Relaxed structures from a DFT study of acetic acid adsorbed on bare β-Mo2N(001)

They can include metastable forms and reference structures, such as a clean host or a free molecule. Learned potentials proposed many of the starting structures, and made any amorphous part.

A slab (2 C, 4 H, 64 Mo, 32 N and 2 O atoms), relaxed in r2SCAN+rVV10 with the first 48 atoms held:
104
Lattice="12.0144 0 0 0 12.0144 0 0 0 27" pbc="T T F"
Mo 3.004 0 5
Mo 9.011 0 5
Mo 0 3.004 5
Mo 6.007 3.004 5
Mo 3.004 6.007 5
Mo 9.011 6.007 5
Mo 0 9.011 5
Mo 6.007 9.011 5
N 4.505 1.502 5.111
N 10.513 1.502 5.111
N 1.502 4.505 5.111
N 7.509 4.505 5.111
N 4.505 7.509 5.111
N 10.513 7.509 5.111
N 1.502 10.513 5.111
N 7.509 10.513 5.111
Mo 0 0 5.221
Mo 6.007 0 5.221
Mo 3.004 3.004 5.221
Mo 9.011 3.004 5.221
Mo 0 6.007 5.221
Mo 6.007 6.007 5.221
Mo 3.004 9.011 5.221
Mo 9.011 9.011 5.221
Mo 1.502 1.502 6.975
Mo 7.509 1.502 6.975
Mo 4.505 4.505 6.975
Mo 10.513 4.505 6.975
Mo 1.502 7.509 6.975
Mo 7.509 7.509 6.975
Mo 4.505 10.513 6.975
Mo 10.513 10.513 6.975
N 3.004 0 7.085
N 9.011 0 7.085
N 0 3.004 7.085
N 6.007 3.004 7.085
N 3.004 6.007 7.085
N 9.011 6.007 7.085
N 0 9.011 7.085
N 6.007 9.011 7.085
Mo 4.505 1.502 7.196
Mo 10.513 1.502 7.196
Mo 1.502 4.505 7.196
Mo 7.509 4.505 7.196
Mo 4.505 7.509 7.196
Mo 10.513 7.509 7.196
Mo 1.502 10.513 7.196
Mo 7.509 10.513 7.196
N 1.494 1.494 9.083
N 7.501 1.508 9.068
N 4.496 4.516 9.081
N 10.512 4.5 9.069
N 1.504 7.499 9.079
N 7.506 7.517 9.069
Mo 9.013 9.016 9.147
N 4.507 10.517 9.084
N 10.518 10.506 9.081
Mo 6.02 0.015 9.209
Mo 2.99 3.004 9.18
Mo 8.993 3.003 9.151
Mo 0.008 5.987 9.183
Mo 6.003 6.023 9.184
Mo 3.009 9.011 9.182
Mo 12.01 11.987 9.209
Mo 9.015 0.01 9.269
Mo 0.022 3.024 9.305
Mo 5.999 3.01 9.287
Mo 3.004 6.01 9.312
Mo 9.005 6.002 9.296
Mo 0.008 9.014 9.297
Mo 5.97 8.972 9.297
Mo 3.003 12.011 9.314
Mo 4.518 1.5 10.979
Mo 10.495 1.503 10.966
Mo 1.503 4.504 10.971
Mo 7.512 4.5 10.964
Mo 4.506 7.517 10.977
Mo 10.517 7.494 10.956
Mo 1.478 10.513 10.986
Mo 7.584 10.548 11.003
Mo 7.565 1.412 11.12
Mo 1.545 1.524 11.069
Mo 4.526 4.472 11.065
Mo 10.531 4.567 11.056
Mo 7.473 7.442 11.059
Mo 1.481 7.541 11.065
Mo 4.506 10.491 11.07
Mo 10.412 10.594 11.104
N 9.004 3.059 11.267
N 9.015 8.914 11.254
N 0.034 0.017 11.357
N 3.012 3.015 11.38
N 0.033 6.01 11.384
N 5.973 5.987 11.383
N 3.003 9.008 11.373
N 5.959 12.006 11.367
O 8.932 11.149 12.611
C 8.638 0.482 12.887
O 9.937 1.17 13.074
H 10.523 0.571 13.566
H 6.924 0.058 14.099
C 7.877 0.58 14.191
H 7.683 1.624 14.442
H 8.451 0.117 15.005

A slab (2 C, 4 H, 64 Mo, 32 N and 2 O atoms), relaxed in r2SCAN+rVV10 with the first 48 atoms held:
104
Lattice="12.0144 0 0 0 12.0144 0 0 0 27" pbc="T T F"
Mo 3.004 0 5
Mo 9.011 0 5
Mo 0 3.004 5
Mo 6.007 3.004 5
Mo 3.004 6.007 5
Mo 9.011 6.007 5
Mo 0 9.011 5
Mo 6.007 9.011 5
N 4.505 1.502 5.111
N 10.513 1.502 5.111
N 1.502 4.505 5.111
N 7.509 4.505 5.111
N 4.505 7.509 5.111
N 10.513 7.509 5.111
N 1.502 10.513 5.111
N 7.509 10.513 5.111
Mo 0 0 5.221
Mo 6.007 0 5.221
Mo 3.004 3.004 5.221
Mo 9.011 3.004 5.221
Mo 0 6.007 5.221
Mo 6.007 6.007 5.221
Mo 3.004 9.011 5.221
Mo 9.011 9.011 5.221
Mo 1.502 1.502 6.975
Mo 7.509 1.502 6.975
Mo 4.505 4.505 6.975
Mo 10.513 4.505 6.975
Mo 1.502 7.509 6.975
Mo 7.509 7.509 6.975
Mo 4.505 10.513 6.975
Mo 10.513 10.513 6.975
N 3.004 0 7.085
N 9.011 0 7.085
N 0 3.004 7.085
N 6.007 3.004 7.085
N 3.004 6.007 7.085
N 9.011 6.007 7.085
N 0 9.011 7.085
N 6.007 9.011 7.085
Mo 4.505 1.502 7.196
Mo 10.513 1.502 7.196
Mo 1.502 4.505 7.196
Mo 7.509 4.505 7.196
Mo 4.505 7.509 7.196
Mo 10.513 7.509 7.196
Mo 1.502 10.513 7.196
Mo 7.509 10.513 7.196
Mo 6.004 0.001 9.14
N 1.495 1.508 9.068
N 7.503 1.507 9.067
N 4.502 4.505 9.084
N 10.501 4.514 9.081
N 1.51 7.516 9.083
N 7.521 7.508 9.079
N 4.516 10.511 9.085
N 10.519 10.515 9.071
Mo 12.013 0.016 9.156
Mo 2.987 2.993 9.207
Mo 8.994 3.007 9.185
Mo 6.008 6.003 9.181
Mo 12.012 6.02 9.179
Mo 3.036 9.015 9.204
Mo 9.033 9.005 9.184
Mo 9.014 0.005 9.297
Mo 6.048 3.043 9.294
Mo 12.009 3.013 9.287
Mo 3.008 6.009 9.313
Mo 9.009 6.006 9.312
Mo 6.003 9.001 9.299
Mo 11.995 8.99 9.304
Mo 2.994 12.01 9.269
Mo 4.469 1.423 11.003
Mo 10.519 1.498 10.968
Mo 1.503 4.496 10.977
Mo 7.502 4.504 10.977
Mo 4.509 7.529 10.981
Mo 10.517 7.509 10.971
Mo 1.504 10.533 10.967
Mo 7.524 10.513 10.956
Mo 1.601 1.465 11.118
Mo 7.576 1.536 11.058
Mo 4.531 4.497 11.069
Mo 10.548 4.484 11.065
Mo 1.478 7.473 11.068
Mo 7.478 7.527 11.064
Mo 10.442 10.489 11.059
Mo 4.393 10.591 11.108
N 6.094 12.001 11.243
N 11.968 0.009 11.275
N 9.031 3.036 11.382
N 3.016 3.058 11.37
N 6.01 6.005 11.373
N 12.004 6 11.378
N 2.984 8.961 11.35
N 9.005 8.974 11.386
O 3.858 0.073 12.599
C 2.527 0.382 12.88
O 1.883 11.057 13.092
H 1.018 11.224 13.494
H 2.974 2.082 14.094
C 2.438 1.138 14.19
H 1.401 1.37 14.444
H 2.89 0.551 14.998

A slab (2 C, 4 H, 64 Mo, 32 N and 2 O atoms), relaxed in r2SCAN+rVV10 with the first 48 atoms held:
104
Lattice="12.0144 0 0 0 12.0144 0 0 0 27" pbc="T T F"
Mo 3.004 0 5
Mo 9.011 0 5
Mo 0 3.004 5
Mo 6.007 3.004 5
Mo 3.004 6.007 5
Mo 9.011 6.007 5
Mo 0 9.011 5
Mo 6.007 9.011 5
N 4.505 1.502 5.111
N 10.513 1.502 5.111
N 1.502 4.505 5.111
N 7.509 4.505 5.111
N 4.505 7.509 5.111
N 10.513 7.509 5.111
N 1.502 10.513 5.111
N 7.509 10.513 5.111
Mo 0 0 5.221
Mo 6.007 0 5.221
Mo 3.004 3.004 5.221
Mo 9.011 3.004 5.221
Mo 0 6.007 5.221
Mo 6.007 6.007 5.221
Mo 3.004 9.011 5.221
Mo 9.011 9.011 5.221
Mo 1.502 1.502 6.975
Mo 7.509 1.502 6.975
Mo 4.505 4.505 6.975
Mo 10.513 4.505 6.975
Mo 1.502 7.509 6.975
Mo 7.509 7.509 6.975
Mo 4.505 10.513 6.975
Mo 10.513 10.513 6.975
N 3.004 0 7.085
N 9.011 0 7.085
N 0 3.004 7.085
N 6.007 3.004 7.085
N 3.004 6.007 7.085
N 9.011 6.007 7.085
N 0 9.011 7.085
N 6.007 9.011 7.085
Mo 4.505 1.502 7.196
Mo 10.513 1.502 7.196
Mo 1.502 4.505 7.196
Mo 7.509 4.505 7.196
Mo 4.505 7.509 7.196
Mo 10.513 7.509 7.196
Mo 1.502 10.513 7.196
Mo 7.509 10.513 7.196
Mo 6.003 -0.001 9.145
N 1.496 1.51 9.068
N 7.502 1.505 9.069
N 4.501 4.504 9.084
N 10.502 4.515 9.081
N 1.51 7.517 9.083
N 7.519 7.507 9.079
N 4.513 10.508 9.081
N 10.517 10.514 9.069
Mo 0 0.018 9.15
Mo 2.989 2.991 9.209
Mo 8.994 3.008 9.185
Mo -0.001 6.021 9.18
Mo 6.007 6.003 9.182
Mo 3.032 9.015 9.21
Mo 9.032 9.003 9.183
Mo 9.015 0.005 9.296
Mo 6.046 3.041 9.297
Mo 12.008 3.012 9.288
Mo 3.007 6.008 9.314
Mo 9.009 6.007 9.312
Mo 6.004 9.003 9.297
Mo 11.994 8.988 9.305
Mo 2.994 12.01 9.269
Mo 4.47 1.426 11.004
Mo 10.517 1.499 10.964
Mo 1.504 4.493 10.979
Mo 7.501 4.505 10.977
Mo 4.505 7.533 10.986
Mo 10.514 7.508 10.971
Mo 1.501 10.531 10.966
Mo 7.524 10.509 10.956
Mo 1.592 1.446 11.119
Mo 7.576 1.538 11.059
Mo 4.527 4.504 11.07
Mo 10.546 4.485 11.065
Mo 1.48 7.467 11.07
Mo 7.478 7.53 11.065
Mo 10.45 10.495 11.056
Mo 4.42 10.609 11.104
N 11.96 0.007 11.266
N 6.103 12.009 11.251
N 9.031 3.038 11.383
N 3.012 3.052 11.368
N 6.009 6.008 11.373
N 12.004 5.999 11.379
N 2.986 8.976 11.361
N 9.009 8.978 11.384
O 3.868 0.077 12.613
C 2.521 0.372 12.885
O 1.832 11.089 13.073
H 2.43 10.503 13.569
H 2.945 2.088 14.095
C 2.416 1.138 14.187
H 1.371 1.339 14.427
H 2.868 0.564 15.007

A slab (2 C, 4 H, 64 Mo, 32 N and 2 O atoms), relaxed in r2SCAN+rVV10 with the first 48 atoms held:
104
Lattice="12.0144 0 0 0 12.0144 0 0 0 27" pbc="T T F"
Mo 3.004 0 5
Mo 9.011 0 5
Mo 0 3.004 5
Mo 6.007 3.004 5
Mo 3.004 6.007 5
Mo 9.011 6.007 5
Mo 0 9.011 5
Mo 6.007 9.011 5
N 4.505 1.502 5.111
N 10.513 1.502 5.111
N 1.502 4.505 5.111
N 7.509 4.505 5.111
N 4.505 7.509 5.111
N 10.513 7.509 5.111
N 1.502 10.513 5.111
N 7.509 10.513 5.111
Mo 0 0 5.221
Mo 6.007 0 5.221
Mo 3.004 3.004 5.221
Mo 9.011 3.004 5.221
Mo 0 6.007 5.221
Mo 6.007 6.007 5.221
Mo 3.004 9.011 5.221
Mo 9.011 9.011 5.221
Mo 1.502 1.502 6.975
Mo 7.509 1.502 6.975
Mo 4.505 4.505 6.975
Mo 10.513 4.505 6.975
Mo 1.502 7.509 6.975
Mo 7.509 7.509 6.975
Mo 4.505 10.513 6.975
Mo 10.513 10.513 6.975
N 3.004 0 7.085
N 9.011 0 7.085
N 0 3.004 7.085
N 6.007 3.004 7.085
N 3.004 6.007 7.085
N 9.011 6.007 7.085
N 0 9.011 7.085
N 6.007 9.011 7.085
Mo 4.505 1.502 7.196
Mo 10.513 1.502 7.196
Mo 1.502 4.505 7.196
Mo 7.509 4.505 7.196
Mo 4.505 7.509 7.196
Mo 10.513 7.509 7.196
Mo 1.502 10.513 7.196
Mo 7.509 10.513 7.196
N 10.514 10.513 9.041
N 1.491 1.491 9.084
N 7.511 1.499 9.081
N 4.504 4.504 9.088
N 10.513 4.505 9.078
N 1.5 7.511 9.08
N 7.513 7.513 9.075
Mo 9.024 9.024 9.149
N 4.505 10.513 9.078
Mo 6.009 0.002 9.187
Mo 2.998 2.998 9.19
Mo 9.008 3.002 9.184
Mo 0.002 6.009 9.187
Mo 6.014 6.014 9.19
Mo 3.002 9.009 9.184
Mo 11.994 11.993 9.204
Mo 3.008 0.005 9.306
Mo 0.005 3.008 9.305
Mo 6.007 3.002 9.309
Mo 3.002 6.007 9.309
Mo 9.014 6.009 9.303
Mo 6.009 9.014 9.303
Mo 12.003 9.018 9.322
Mo 9.018 12.003 9.322
Mo 4.515 1.5 10.97
Mo 10.516 1.528 10.969
Mo 1.5 4.515 10.97
Mo 7.509 4.499 10.966
Mo 4.499 7.509 10.966
Mo 10.501 7.497 10.966
Mo 1.528 10.517 10.97
Mo 7.497 10.501 10.967
Mo 7.521 1.493 11.068
Mo 1.551 1.55 11.07
Mo 4.507 4.507 11.074
Mo 10.514 4.506 11.066
Mo 1.493 7.521 11.068
Mo 7.472 7.472 11.063
Mo 4.506 10.514 11.066
Mo 10.51 10.51 11.129
N 8.989 8.989 11.274
N 0.026 0.026 11.36
N 6.01 0 11.369
N 3.025 3.025 11.384
N 9.008 3.009 11.367
N 0 6.01 11.369
N 5.994 5.995 11.383
N 3.008 9.008 11.367
H 11.988 0.011 13.085
O 10.374 10.39 13.286
O 11.833 11.898 14.07
C 10.914 10.977 14.231
C 10.531 10.703 15.642
H 10.042 9.736 15.713
H 9.829 11.476 15.966
H 11.402 10.754 16.292

A slab (2 C, 4 H, 64 Mo, 32 N and 2 O atoms), relaxed in rev-vdW-DF2 with the first 48 atoms held:
104
Lattice="12.0456 0 0 0 12.0456 0 0 0 27.0702" pbc="T T F"
Mo 3.012 0 5.013
Mo 9.034 0 5.013
Mo 0 3.012 5.013
Mo 6.023 3.012 5.013
Mo 3.012 6.023 5.013
Mo 9.034 6.023 5.013
Mo 0 9.034 5.013
Mo 6.023 9.034 5.013
N 4.517 1.506 5.124
N 10.54 1.506 5.124
N 1.506 4.517 5.124
N 7.529 4.517 5.124
N 4.517 7.529 5.124
N 10.54 7.529 5.124
N 1.506 10.54 5.124
N 7.529 10.54 5.124
Mo 0 0 5.235
Mo 6.023 0 5.235
Mo 3.012 3.012 5.235
Mo 9.034 3.012 5.235
Mo 0 6.023 5.235
Mo 6.023 6.023 5.235
Mo 3.012 9.034 5.235
Mo 9.034 9.034 5.235
Mo 1.506 1.506 6.993
Mo 7.529 1.506 6.993
Mo 4.517 4.517 6.993
Mo 10.54 4.517 6.993
Mo 1.506 7.529 6.993
Mo 7.529 7.529 6.993
Mo 4.517 10.54 6.993
Mo 10.54 10.54 6.993
N 3.012 0 7.103
N 9.034 0 7.103
N 0 3.012 7.103
N 6.023 3.012 7.103
N 3.012 6.023 7.103
N 9.034 6.023 7.103
N 0 9.034 7.103
N 6.023 9.034 7.103
Mo 4.517 1.506 7.215
Mo 10.54 1.506 7.215
Mo 1.506 4.517 7.215
Mo 7.529 4.517 7.215
Mo 4.517 7.529 7.215
Mo 10.54 7.529 7.215
Mo 1.506 10.54 7.215
Mo 7.529 10.54 7.215
N 1.499 1.499 9.108
N 7.52 1.511 9.091
N 4.507 4.526 9.106
N 10.54 4.514 9.097
N 1.508 7.522 9.104
N 7.524 7.534 9.096
N 4.518 10.544 9.108
N 10.544 10.535 9.108
Mo 6.034 0.012 9.23
Mo 3 3.011 9.203
Mo 9.017 3.01 9.181
Mo 0.009 6.008 9.205
Mo 6.017 6.034 9.206
Mo 3.015 9.036 9.204
Mo 9.035 9.039 9.178
Mo 12.042 12.023 9.231
Mo 9.038 0.011 9.288
Mo 0.019 3.03 9.323
Mo 6.016 3.017 9.31
Mo 3.011 6.025 9.331
Mo 9.03 6.02 9.318
Mo 0.006 9.037 9.319
Mo 5.988 8.999 9.313
Mo 3.012 12.043 9.333
Mo 4.527 1.504 11.02
Mo 10.525 1.505 11.004
Mo 1.505 4.513 11.01
Mo 7.527 4.517 11.005
Mo 4.519 7.537 11.015
Mo 10.547 7.513 10.998
Mo 1.484 10.538 11.025
Mo 7.599 10.578 11.045
Mo 1.546 1.524 11.101
Mo 4.534 4.492 11.098
Mo 10.555 4.57 11.089
Mo 7.496 7.474 11.091
Mo 1.487 7.551 11.097
Mo 4.518 10.522 11.102
Mo 10.434 10.616 11.138
Mo 7.594 1.429 11.151
N 9.028 3.068 11.301
N 9.038 8.938 11.29
N 0.029 0.013 11.376
N 3.019 3.022 11.396
N 0.028 6.022 11.402
N 5.993 6.008 11.4
N 3.011 9.031 11.389
N 5.981 12.043 11.384
O 8.949 11.183 12.644
C 8.66 0.494 12.932
O 9.965 1.179 13.116
H 10.558 0.582 13.626
H 6.939 0.064 14.151
C 7.902 0.586 14.242
H 7.713 1.637 14.5
H 8.483 0.113 15.057

A slab (2 C, 4 H, 64 Mo, 32 N and 2 O atoms), relaxed in vdW-DF2 with the first 48 atoms held:
104
Lattice="12.3616 0 0 0 12.3616 0 0 0 27.7803" pbc="T T F"
Mo 3.091 0 5.144
Mo 9.271 0 5.144
Mo 0 3.091 5.144
Mo 6.181 3.091 5.144
Mo 3.091 6.181 5.144
Mo 9.271 6.181 5.144
Mo 0 9.271 5.144
Mo 6.181 9.271 5.144
N 4.635 1.545 5.259
N 10.817 1.545 5.259
N 1.545 4.635 5.259
N 7.726 4.635 5.259
N 4.635 7.726 5.259
N 10.817 7.726 5.259
N 1.545 10.817 5.259
N 7.726 10.817 5.259
Mo 0 0 5.372
Mo 6.181 0 5.372
Mo 3.091 3.091 5.372
Mo 9.271 3.091 5.372
Mo 0 6.181 5.372
Mo 6.181 6.181 5.372
Mo 3.091 9.271 5.372
Mo 9.271 9.271 5.372
Mo 1.545 1.545 7.177
Mo 7.726 1.545 7.177
Mo 4.635 4.635 7.177
Mo 10.817 4.635 7.177
Mo 1.545 7.726 7.177
Mo 7.726 7.726 7.177
Mo 4.635 10.817 7.177
Mo 10.817 10.817 7.177
N 3.091 0 7.29
N 9.271 0 7.29
N 0 3.091 7.29
N 6.181 3.091 7.29
N 3.091 6.181 7.29
N 9.271 6.181 7.29
N 0 9.271 7.29
N 6.181 9.271 7.29
Mo 4.635 1.545 7.404
Mo 10.817 1.545 7.404
Mo 1.545 4.635 7.404
Mo 7.726 4.635 7.404
Mo 4.635 7.726 7.404
Mo 10.817 7.726 7.404
Mo 1.545 10.817 7.404
Mo 7.726 10.817 7.404
N 7.715 1.558 9.336
N 10.817 4.628 9.345
N 7.719 7.732 9.343
N 1.536 1.533 9.368
Mo 3.086 3.092 9.449
Mo 9.262 3.092 9.388
N 4.631 4.647 9.363
N 1.543 7.713 9.361
Mo 9.259 9.271 9.385
N 4.639 10.823 9.368
N 10.821 10.801 9.367
Mo 6.2 0.021 9.497
Mo 0.009 6.155 9.461
Mo 6.178 6.199 9.462
Mo 3.087 9.272 9.45
Mo 12.352 12.329 9.502
Mo 9.278 0.017 9.562
Mo 0.036 3.121 9.61
Mo 6.173 3.083 9.603
Mo 3.09 6.18 9.625
Mo 9.266 6.175 9.6
Mo 6.128 9.217 9.597
Mo 0.016 9.287 9.614
Mo 3.092 12.358 9.624
Mo 4.644 1.544 11.327
Mo 10.788 1.575 11.301
Mo 1.552 4.628 11.319
Mo 7.749 4.623 11.304
Mo 4.633 7.74 11.324
Mo 10.8 7.717 11.294
Mo 1.524 10.809 11.334
Mo 7.813 10.825 11.342
Mo 1.585 1.575 11.413
Mo 4.663 4.597 11.409
Mo 10.867 4.74 11.397
Mo 7.661 7.622 11.398
Mo 1.519 7.757 11.408
Mo 4.655 10.784 11.411
Mo 10.76 10.977 11.449
Mo 7.754 1.388 11.467
N 9.26 3.145 11.529
N 9.285 9.171 11.519
N 0.062 0.049 11.714
N 3.103 3.102 11.707
N 6.132 6.145 11.723
N 0.052 6.197 11.727
N 3.09 9.269 11.696
N 6.111 12.332 11.721
O 9.212 11.488 12.972
C 8.856 0.481 13.304
O 10.167 1.241 13.471
H 10.769 0.699 14.023
H 7.211 12.306 14.59
C 8.148 0.501 14.656
H 7.925 1.528 14.951
H 8.774 0.034 15.429

A slab (64 Mo and 32 N atoms), relaxed in vdW-DF2 with the first 48 atoms held:
96
Lattice="12.3616 0 0 0 12.3616 0 0 0 27.7803" pbc="T T F"
Mo 3.091 0 5.144
Mo 9.271 0 5.144
Mo 0 3.091 5.144
Mo 6.181 3.091 5.144
Mo 3.091 6.181 5.144
Mo 9.271 6.181 5.144
Mo 0 9.271 5.144
Mo 6.181 9.271 5.144
N 4.635 1.545 5.259
N 10.817 1.545 5.259
N 1.545 4.635 5.259
N 7.726 4.635 5.259
N 4.635 7.726 5.259
N 10.817 7.726 5.259
N 1.545 10.817 5.259
N 7.726 10.817 5.259
Mo 0 0 5.372
Mo 6.181 0 5.372
Mo 3.091 3.091 5.372
Mo 9.271 3.091 5.372
Mo 0 6.181 5.372
Mo 6.181 6.181 5.372
Mo 3.091 9.271 5.372
Mo 9.271 9.271 5.372
Mo 1.545 1.545 7.177
Mo 7.726 1.545 7.177
Mo 4.635 4.635 7.177
Mo 10.817 4.635 7.177
Mo 1.545 7.726 7.177
Mo 7.726 7.726 7.177
Mo 4.635 10.817 7.177
Mo 10.817 10.817 7.177
N 3.091 0 7.29
N 9.271 0 7.29
N 0 3.091 7.29
N 6.181 3.091 7.29
N 3.091 6.181 7.29
N 9.271 6.181 7.29
N 0 9.271 7.29
N 6.181 9.271 7.29
Mo 4.635 1.545 7.404
Mo 10.817 1.545 7.404
Mo 1.545 4.635 7.404
Mo 7.726 4.635 7.404
Mo 4.635 7.726 7.404
Mo 10.817 7.726 7.404
Mo 1.545 10.817 7.404
Mo 7.726 10.817 7.404
N 1.545 1.546 9.36
N 7.726 1.546 9.359
N 4.636 4.636 9.36
N 10.817 4.636 9.36
N 1.545 7.727 9.36
N 7.726 7.726 9.36
N 4.635 10.817 9.36
N 10.816 10.817 9.359
Mo 0.001 -0.001 9.459
Mo 6.182 0 9.46
Mo 3.091 3.09 9.462
Mo 9.271 3.091 9.46
Mo 0 6.181 9.461
Mo 6.181 6.181 9.461
Mo 3.091 9.271 9.461
Mo 9.272 9.271 9.46
Mo 3.09 0.001 9.62
Mo 9.271 0.001 9.619
Mo 0 3.09 9.62
Mo 6.182 3.092 9.62
Mo 3.091 6.182 9.62
Mo 9.271 6.181 9.619
Mo 0 9.271 9.62
Mo 6.181 9.272 9.619
Mo 4.636 1.545 11.322
Mo 10.818 1.545 11.322
Mo 1.546 4.638 11.322
Mo 7.726 4.637 11.323
Mo 4.636 7.726 11.322
Mo 10.818 7.726 11.322
Mo 1.545 10.818 11.322
Mo 7.725 10.818 11.321
Mo 1.548 1.546 11.412
Mo 7.728 1.545 11.412
Mo 4.636 4.636 11.412
Mo 10.815 4.635 11.412
Mo 1.546 7.727 11.412
Mo 7.728 7.728 11.412
Mo 4.636 10.816 11.412
Mo 10.815 10.816 11.411
N 0 0.001 11.691
N 6.18 0 11.692
N 3.091 3.091 11.695
N 9.271 3.091 11.692
N 0 6.18 11.693
N 6.181 6.181 11.693
N 3.09 9.271 11.694
N 9.271 9.271 11.692
